Relaxed structures from a DFT study of MoCl5 adsorbed on bare β-Mo2N(001)

They can include metastable forms and reference structures, such as a clean host or a free molecule. Learned potentials proposed many of the starting structures, and made any amorphous part.

A slab (5 Cl, 65 Mo and 32 N atoms, net moment 3.8 μB), relaxed in r2SCAN+rVV10 with the first 48 atoms held:
102
Lattice="12.0144 0 0 0 12.0144 0 0 0 27" pbc="T T F"
Mo 3.004 0 5
Mo 9.011 0 5
Mo 0 3.004 5
Mo 6.007 3.004 5
Mo 3.004 6.007 5
Mo 9.011 6.007 5
Mo 0 9.011 5
Mo 6.007 9.011 5
N 4.505 1.502 5.111
N 10.513 1.502 5.111
N 1.502 4.505 5.111
N 7.509 4.505 5.111
N 4.505 7.509 5.111
N 10.513 7.509 5.111
N 1.502 10.513 5.111
N 7.509 10.513 5.111
Mo 0 0 5.221
Mo 6.007 0 5.221
Mo 3.004 3.004 5.221
Mo 9.011 3.004 5.221
Mo 0 6.007 5.221
Mo 6.007 6.007 5.221
Mo 3.004 9.011 5.221
Mo 9.011 9.011 5.221
Mo 1.502 1.502 6.975
Mo 7.509 1.502 6.975
Mo 4.505 4.505 6.975
Mo 10.513 4.505 6.975
Mo 1.502 7.509 6.975
Mo 7.509 7.509 6.975
Mo 4.505 10.513 6.975
Mo 10.513 10.513 6.975
N 3.004 0 7.085
N 9.011 0 7.085
N 0 3.004 7.085
N 6.007 3.004 7.085
N 3.004 6.007 7.085
N 9.011 6.007 7.085
N 0 9.011 7.085
N 6.007 9.011 7.085
Mo 4.505 1.502 7.196
Mo 10.513 1.502 7.196
Mo 1.502 4.505 7.196
Mo 7.509 4.505 7.196
Mo 4.505 7.509 7.196
Mo 10.513 7.509 7.196
Mo 1.502 10.513 7.196
Mo 7.509 10.513 7.196
Mo 3.053 8.957 8.948
N 1.488 1.5 9.046
N 7.496 1.509 9.083
N 4.495 4.491 9.089
N 10.516 4.527 9.089
N 1.525 7.519 9.062
N 7.515 7.516 9.091
N 4.503 10.509 9.055
N 10.511 10.522 9.083
Mo 0.025 11.998 9.081
Mo 2.984 2.965 9.205
Mo 9 3.02 9.192
Mo 0.015 6.038 9.204
Mo 6.022 5.989 9.185
Mo 9.042 9.011 9.221
Mo 5.971 11.998 9.208
Mo 8.998 0.015 9.304
Mo 3.028 0.071 9.282
Mo 5.989 3.001 9.308
Mo 12.009 3.008 9.315
Mo 2.994 6.008 9.294
Mo 8.996 6.01 9.307
Mo 5.998 9.027 9.305
Mo 11.973 8.999 9.277
Mo 10.448 1.514 10.946
Mo 4.508 7.51 10.931
Mo 4.513 1.534 10.981
Mo 1.512 4.506 10.961
Mo 7.508 4.522 10.967
Mo 10.563 7.568 11.023
N 3.029 8.914 11.038
Mo 1.591 10.47 10.968
Mo 7.488 10.522 10.966
Mo 7.496 1.531 11.063
Mo 1.552 1.601 11.115
Mo 10.466 4.477 11.068
Mo 4.506 4.583 11.071
Mo 1.325 7.49 11.084
Mo 7.447 7.514 11.073
Mo 10.399 10.479 11.124
Mo 4.462 10.622 11.088
N 11.942 0.092 11.169
N 6.024 0.028 11.381
N 8.956 3.019 11.406
N 3.078 3.07 11.373
N 11.963 5.896 11.355
N 6.019 6.003 11.398
N 8.927 8.96 11.384
Mo 0.507 11.174 13.047
Cl 0.018 8.405 13.088
Cl 3.146 10.899 13.215
Cl 10.057 11.631 13.302
Cl 1.042 1.532 13.523
Cl 0.664 10.679 15.327

A slab (5 Cl, 65 Mo and 32 N atoms, net moment 4.1 μB), relaxed in r2SCAN+rVV10 with the first 48 atoms held:
102
Lattice="12.0144 0 0 0 12.0144 0 0 0 27" pbc="T T F"
Mo 3.004 0 5
Mo 9.011 0 5
Mo 0 3.004 5
Mo 6.007 3.004 5
Mo 3.004 6.007 5
Mo 9.011 6.007 5
Mo 0 9.011 5
Mo 6.007 9.011 5
N 4.505 1.502 5.111
N 10.513 1.502 5.111
N 1.502 4.505 5.111
N 7.509 4.505 5.111
N 4.505 7.509 5.111
N 10.513 7.509 5.111
N 1.502 10.513 5.111
N 7.509 10.513 5.111
Mo 0 0 5.221
Mo 6.007 0 5.221
Mo 3.004 3.004 5.221
Mo 9.011 3.004 5.221
Mo 0 6.007 5.221
Mo 6.007 6.007 5.221
Mo 3.004 9.011 5.221
Mo 9.011 9.011 5.221
Mo 1.502 1.502 6.975
Mo 7.509 1.502 6.975
Mo 4.505 4.505 6.975
Mo 10.513 4.505 6.975
Mo 1.502 7.509 6.975
Mo 7.509 7.509 6.975
Mo 4.505 10.513 6.975
Mo 10.513 10.513 6.975
N 3.004 0 7.085
N 9.011 0 7.085
N 0 3.004 7.085
N 6.007 3.004 7.085
N 3.004 6.007 7.085
N 9.011 6.007 7.085
N 0 9.011 7.085
N 6.007 9.011 7.085
Mo 4.505 1.502 7.196
Mo 10.513 1.502 7.196
Mo 1.502 4.505 7.196
Mo 7.509 4.505 7.196
Mo 4.505 7.509 7.196
Mo 10.513 7.509 7.196
Mo 1.502 10.513 7.196
Mo 7.509 10.513 7.196
Mo 8.984 8.979 9.03
N 1.49 1.498 9.069
N 7.508 1.511 9.072
N 4.504 4.5 9.101
N 10.517 4.507 9.062
Mo 0.011 6.011 9.149
N 1.515 7.509 9.061
N 7.498 7.503 9.063
N 4.506 10.52 9.07
N 10.509 10.515 9.063
Mo 12.01 11.994 9.066
Mo 2.992 2.977 9.206
Mo 9.009 3.017 9.183
Mo 6.015 6.009 9.184
Mo 2.998 8.987 9.195
Mo 6.016 12.003 9.191
Mo 3.013 0.015 9.289
Mo 9.014 0.01 9.282
Mo 0.017 3.004 9.309
Mo 6.023 3.011 9.306
Mo 2.996 6.015 9.312
Mo 8.997 5.987 9.292
Mo 5.985 9.014 9.302
Mo 11.969 8.995 9.278
Mo 4.563 1.515 10.957
Mo 10.528 1.549 10.997
Mo 1.518 4.51 10.963
Mo 7.508 4.526 10.967
Mo 10.485 4.478 11.046
Mo 4.509 7.529 10.978
Mo 10.592 7.544 10.966
Mo 7.555 10.537 10.987
Mo 1.542 10.584 11.036
N 0.054 0.098 11.136
Mo 7.523 1.498 11.055
Mo 1.673 1.556 11.091
Mo 4.513 4.532 11.085
Mo 7.42 7.449 11.055
Mo 1.401 7.614 11.097
N 8.959 8.878 11.13
Mo 4.499 10.517 11.054
Mo 10.307 10.466 11.122
N 8.953 3.039 11.345
N 0.021 5.938 11.269
N 3.036 8.987 11.35
N 3.092 3.061 11.405
N 5.974 5.986 11.401
N 6.007 12.013 11.359
Cl 11.985 8.38 13.081
Mo 11.571 11.273 13.081
Cl 8.955 10.843 13.248
Cl 1.995 11.969 13.18
Cl 10.935 1.581 13.439
Cl 11.563 10.783 15.352

A slab (64 Mo and 32 N atoms, net moment 2.9 μB), relaxed in r2SCAN+rVV10 with the first 48 atoms held:
96
Lattice="12.0144 0 0 0 12.0144 0 0 0 23" pbc="T T F"
Mo 3.004 0 5
Mo 9.011 0 5
Mo 0 3.004 5
Mo 6.007 3.004 5
Mo 3.004 6.007 5
Mo 9.011 6.007 5
Mo 0 9.011 5
Mo 6.007 9.011 5
N 4.505 1.502 5.111
N 10.513 1.502 5.111
N 1.502 4.505 5.111
N 7.509 4.505 5.111
N 4.505 7.509 5.111
N 10.513 7.509 5.111
N 1.502 10.513 5.111
N 7.509 10.513 5.111
Mo 0 0 5.221
Mo 6.007 0 5.221
Mo 3.004 3.004 5.221
Mo 9.011 3.004 5.221
Mo 0 6.007 5.221
Mo 6.007 6.007 5.221
Mo 3.004 9.011 5.221
Mo 9.011 9.011 5.221
Mo 1.502 1.502 6.975
Mo 7.509 1.502 6.975
Mo 4.505 4.505 6.975
Mo 10.513 4.505 6.975
Mo 1.502 7.509 6.975
Mo 7.509 7.509 6.975
Mo 4.505 10.513 6.975
Mo 10.513 10.513 6.975
N 3.004 0 7.085
N 9.011 0 7.085
N 0 3.004 7.085
N 6.007 3.004 7.085
N 3.004 6.007 7.085
N 9.011 6.007 7.085
N 0 9.011 7.085
N 6.007 9.011 7.085
Mo 4.505 1.502 7.196
Mo 10.513 1.502 7.196
Mo 1.502 4.505 7.196
Mo 7.509 4.505 7.196
Mo 4.505 7.509 7.196
Mo 10.513 7.509 7.196
Mo 1.502 10.513 7.196
Mo 7.509 10.513 7.196
N 1.502 1.502 9.079
N 7.509 1.502 9.079
N 4.506 4.505 9.079
N 10.512 4.506 9.078
N 1.502 7.509 9.079
N 7.509 7.509 9.078
N 4.505 10.513 9.079
N 10.512 10.512 9.079
Mo 0 0 9.185
Mo 6.007 0 9.185
Mo 3.004 3.003 9.185
Mo 9.012 3.002 9.185
Mo 0.001 6.006 9.185
Mo 6.006 6.009 9.185
Mo 3.004 9.011 9.185
Mo 9.009 9.012 9.185
Mo 3.004 0 9.307
Mo 9.011 0 9.306
Mo 0 3.004 9.306
Mo 6.006 3.003 9.306
Mo 3.004 6.007 9.306
Mo 9.011 6.007 9.306
Mo 0.001 9.011 9.306
Mo 6.008 9.011 9.306
Mo 4.506 1.502 10.971
Mo 10.513 1.502 10.971
Mo 1.502 4.505 10.971
Mo 7.509 4.505 10.971
Mo 4.505 7.509 10.971
Mo 10.513 7.509 10.971
Mo 1.502 10.512 10.971
Mo 7.509 10.513 10.971
Mo 1.501 1.502 11.068
Mo 7.508 1.503 11.069
Mo 4.506 4.505 11.069
Mo 10.513 4.505 11.068
Mo 1.501 7.51 11.068
Mo 7.509 7.509 11.068
Mo 4.506 10.512 11.068
Mo 10.513 10.512 11.068
N 0 0 11.365
N 6.007 0 11.366
N 3.004 3.003 11.366
N 9.011 3.004 11.366
N 0 6.008 11.366
N 6.007 6.007 11.366
N 3.004 9.011 11.365
N 9.011 9.011 11.366

A slab (5 Cl, 65 Mo and 32 N atoms, net moment 1.1 μB), relaxed in rev-vdW-DF2 with the first 48 atoms held:
102
Lattice="12.0456 0 0 0 12.0456 0 0 0 27.0702" pbc="T T F"
Mo 3.012 0 5.013
Mo 9.034 0 5.013
Mo 0 3.012 5.013
Mo 6.023 3.012 5.013
Mo 3.012 6.023 5.013
Mo 9.034 6.023 5.013
Mo 0 9.034 5.013
Mo 6.023 9.034 5.013
N 4.517 1.506 5.124
N 10.54 1.506 5.124
N 1.506 4.517 5.124
N 7.529 4.517 5.124
N 4.517 7.529 5.124
N 10.54 7.529 5.124
N 1.506 10.54 5.124
N 7.529 10.54 5.124
Mo 0 0 5.235
Mo 6.023 0 5.235
Mo 3.012 3.012 5.235
Mo 9.034 3.012 5.235
Mo 0 6.023 5.235
Mo 6.023 6.023 5.235
Mo 3.012 9.034 5.235
Mo 9.034 9.034 5.235
Mo 1.506 1.506 6.993
Mo 7.529 1.506 6.993
Mo 4.517 4.517 6.993
Mo 10.54 4.517 6.993
Mo 1.506 7.529 6.993
Mo 7.529 7.529 6.993
Mo 4.517 10.54 6.993
Mo 10.54 10.54 6.993
N 3.012 0 7.103
N 9.034 0 7.103
N 0 3.012 7.103
N 6.023 3.012 7.103
N 3.012 6.023 7.103
N 9.034 6.023 7.103
N 0 9.034 7.103
N 6.023 9.034 7.103
Mo 4.517 1.506 7.215
Mo 10.54 1.506 7.215
Mo 1.506 4.517 7.215
Mo 7.529 4.517 7.215
Mo 4.517 7.529 7.215
Mo 10.54 7.529 7.215
Mo 1.506 10.54 7.215
Mo 7.529 10.54 7.215
N 1.502 1.508 9.07
N 7.522 1.504 9.096
N 4.515 4.511 9.097
N 10.535 4.521 9.107
N 1.508 7.535 9.097
N 7.533 7.524 9.107
N 4.521 10.537 9.07
N 10.546 10.542 9.096
Mo 0.022 0.017 9.173
Mo 2.993 2.988 9.178
Mo 9.021 3.011 9.212
Mo -0.001 6.035 9.211
Mo 6.024 6.011 9.211
Mo 9.047 9.034 9.212
Mo 3.03 9.058 9.178
Mo 6.001 12.029 9.173
Mo 3.011 0 9.301
Mo 9.034 0 9.323
Mo 6.039 3.028 9.314
Mo 12.034 3.024 9.324
Mo 3.011 6.023 9.323
Mo 9.034 6.023 9.33
Mo 6.035 9.022 9.324
Mo 12.029 9.018 9.313
Mo 10.533 1.505 10.999
Mo 1.505 4.527 11
Mo 7.528 4.517 11
Mo 4.517 7.519 11
Mo 10.54 7.529 11
Mo 7.536 10.54 11
Mo 4.508 1.494 11.096
Mo 7.579 1.536 11.09
Mo 10.552 4.505 11.096
Mo 4.546 4.565 11.091
Mo 1.476 7.481 11.09
Mo 7.516 7.54 11.096
Mo 10.49 10.51 11.09
Mo 1.515 10.551 11.096
Mo 1.559 1.461 11.161
Mo 4.464 10.585 11.16
N 11.977 0.007 11.261
N 3.006 3.083 11.269
N 3.016 8.963 11.268
N 6.092 12.039 11.262
N 9.04 3.037 11.41
N 6.047 6.027 11.41
N 12.021 6.019 11.41
N 9.029 9.01 11.41
Mo 3.011 0 13.276
Cl 4.725 1.709 13.503
Cl 1.296 10.336 13.503
Cl 1.289 1.721 13.557
Cl 4.731 10.324 13.557
Cl 3.011 -0.001 15.658

A slab (5 Cl, 65 Mo and 32 N atoms, net moment 1.2 μB), relaxed in vdW-DF2 with the first 48 atoms held:
102
Lattice="12.3616 0 0 0 12.3616 0 0 0 27.7803" pbc="T T F"
Mo 3.091 0 5.144
Mo 9.271 0 5.144
Mo 0 3.091 5.144
Mo 6.181 3.091 5.144
Mo 3.091 6.181 5.144
Mo 9.271 6.181 5.144
Mo 0 9.271 5.144
Mo 6.181 9.271 5.144
N 4.635 1.545 5.259
N 10.817 1.545 5.259
N 1.545 4.635 5.259
N 7.726 4.635 5.259
N 4.635 7.726 5.259
N 10.817 7.726 5.259
N 1.545 10.817 5.259
N 7.726 10.817 5.259
Mo 0 0 5.372
Mo 6.181 0 5.372
Mo 3.091 3.091 5.372
Mo 9.271 3.091 5.372
Mo 0 6.181 5.372
Mo 6.181 6.181 5.372
Mo 3.091 9.271 5.372
Mo 9.271 9.271 5.372
Mo 1.545 1.545 7.177
Mo 7.726 1.545 7.177
Mo 4.635 4.635 7.177
Mo 10.817 4.635 7.177
Mo 1.545 7.726 7.177
Mo 7.726 7.726 7.177
Mo 4.635 10.817 7.177
Mo 10.817 10.817 7.177
N 3.091 0 7.29
N 9.271 0 7.29
N 0 3.091 7.29
N 6.181 3.091 7.29
N 3.091 6.181 7.29
N 9.271 6.181 7.29
N 0 9.271 7.29
N 6.181 9.271 7.29
Mo 4.635 1.545 7.404
Mo 10.817 1.545 7.404
Mo 1.545 4.635 7.404
Mo 7.726 4.635 7.404
Mo 4.635 7.726 7.404
Mo 10.817 7.726 7.404
Mo 1.545 10.817 7.404
Mo 7.726 10.817 7.404
Mo 6.176 0.014 9.326
N 7.719 1.549 9.341
N 10.824 10.812 9.341
Mo 0.005 12.348 9.326
N 1.527 1.533 9.35
N 4.629 4.625 9.358
N 10.804 4.63 9.362
N 1.551 7.736 9.358
N 7.739 7.731 9.362
N 4.653 10.829 9.35
Mo 3.061 3.057 9.471
Mo 9.246 3.083 9.469
Mo 6.191 6.181 9.451
Mo 12.351 6.18 9.451
Mo 3.12 9.305 9.47
Mo 9.296 9.278 9.469
Mo 3.09 0 9.585
Mo 9.271 0 9.603
Mo 0.01 3.118 9.612
Mo 6.214 3.125 9.6
Mo 3.09 6.181 9.604
Mo 9.271 6.181 9.621
Mo 6.171 9.244 9.612
Mo 12.329 9.237 9.6
Mo 10.844 1.519 11.281
Mo 7.722 4.642 11.305
Mo 1.534 4.677 11.301
Mo 4.646 7.685 11.301
Mo 10.82 7.719 11.305
Mo 7.699 10.842 11.281
N 12.303 0.013 11.436
Mo 4.679 1.495 11.396
Mo 7.854 1.62 11.396
Mo 10.844 4.621 11.404
Mo 4.672 4.668 11.397
Mo 1.508 7.694 11.397
Mo 7.698 7.741 11.404
Mo 10.689 10.742 11.396
Mo 1.502 10.867 11.396
N 6.24 12.349 11.436
Mo 1.742 1.615 11.476
Mo 4.439 10.747 11.476
N 3.133 3.228 11.639
N 3.048 9.134 11.639
N 9.317 3.142 11.734
N 6.209 6.175 11.72
N 12.333 6.187 11.72
N 9.225 9.22 11.733
Mo 3.09 0 13.694
Cl 4.941 1.688 13.877
Cl 1.326 1.799 13.926
Cl 4.853 10.561 13.926
Cl 1.238 10.673 13.877
Cl 3.09 -0.001 16.122
